Relaxed surfaces of SnSc3Co4 (R-3m)

Miller indices refer to the conventional cell with roughly a = 4.3 Å, c = 21.3 Å. A slab's termination, or an adsorbate's site, needn't be the most stable one. Unless it was free, the lattice is the bulk crystal's, which may come from another functional.

A (11-20) slab (16 Co, 12 Sc and 4 Sn atoms, net moment 6.6 μB), relaxed in RPBE:
32
Lattice="7.6934 0 0 2.5645 7.2938 0 0 0 21.5627" pbc="T T F"
Sn 0 0 7.308
Sc 2.527 1.742 7.424
Sc 5.129 3.647 7.371
Sc 7.731 5.552 7.424
Co 5.243 1.044 7.628
Co 7.601 2.664 7.642
Co 2.657 4.63 7.642
Co 5.015 6.25 7.628
Co 1.291 0.939 9.635
Co 3.838 2.726 9.562
Co 6.419 4.568 9.562
Co 8.967 6.355 9.635
Sn 3.847 0 9.653
Sc 6.414 1.789 9.719
Sc 1.282 3.647 9.66
Sc 3.844 5.504 9.719
Sc 2.567 1.789 11.844
Sc 7.691 5.504 11.844
Sn 0 0 11.909
Co 5.138 0.939 11.928
Sc 5.129 3.647 11.903
Co 5.12 6.355 11.928
Co 7.685 2.726 12.001
Co 2.573 4.568 12.001
Co 1.397 1.044 13.935
Co 3.754 2.664 13.92
Co 6.504 4.63 13.92
Co 8.861 6.25 13.935
Sc 6.374 1.742 14.138
Sc 3.884 5.552 14.138
Sc 1.282 3.647 14.192
Sn 3.847 0 14.255

A (11-20) slab with N added as an adsorbate (16 Co, 1 N, 12 Sc and 4 Sn atoms, net moment 6.4 μB), relaxed in RPBE with the first 16 atoms held:
33
Lattice="7.6934 0 0 2.5645 7.2938 0 0 0 21.5627" pbc="T T F"
Sn 0 0 6.058
Sc 5.129 3.647 6.121
Sc 2.527 1.742 6.174
Sc 7.731 5.552 6.174
Co 5.243 1.044 6.378
Co 7.601 2.664 6.392
Co 2.657 4.63 6.392
Co 5.015 6.25 6.378
Co 3.838 2.726 8.312
Co 6.419 4.568 8.312
Sn 3.847 0 8.403
Co 1.291 0.939 8.385
Sc 1.282 3.647 8.41
Co 8.967 6.355 8.385
Sc 6.414 1.789 8.469
Sc 3.844 5.504 8.469
Sc 2.547 1.778 10.567
Sc 7.711 5.516 10.567
Sn 0 -0.001 10.68
Co 5.125 0.937 10.694
Sc 5.129 3.646 10.676
Co 5.134 6.356 10.695
Co 7.7 2.748 10.753
Co 2.559 4.545 10.752
Co 1.411 1.065 12.679
Co 3.718 2.585 12.73
Co 6.542 4.71 12.731
Co 8.847 6.228 12.68
Sc 6.385 1.742 12.925
Sc 3.873 5.55 12.925
Sn 3.846 0.001 13.005
Sc 1.282 3.646 12.958
N 5.131 3.647 13.049
